Relaxed crystal structures

GdAlBr (P-3m1), relaxed in r2SCAN+rVV10:
{"group": "P-3m1", "cell": {"a": 4.218, "c": 10.675}, "sites": [["Gd", "2c", 0, 0, 0.1967], ["Al", "2d", "1/3", "2/3", 0.0213], ["Br", "2d", "1/3", "2/3", 0.6413]]}

GdBrF (R3m), relaxed in r2SCAN+rVV10:
{"group": "R3m", "cell": {"a": 3.716, "c": 16.25}, "sites": [["Gd", "3a", 0, 0, 0], ["F", "3a", 0, 0, 0.3967], ["Br", "3a", 0, 0, 0.2087]]}

GdBrCl (R3m), relaxed in HSE06+D3:
{"group": "R3m", "cell": {"a": 3.764, "c": 19.593}, "sites": [["Gd", "3a", 0, 0, 0], ["Cl", "3a", 0, 0, 0.4205], ["Br", "3a", 0, 0, 0.2365]]}
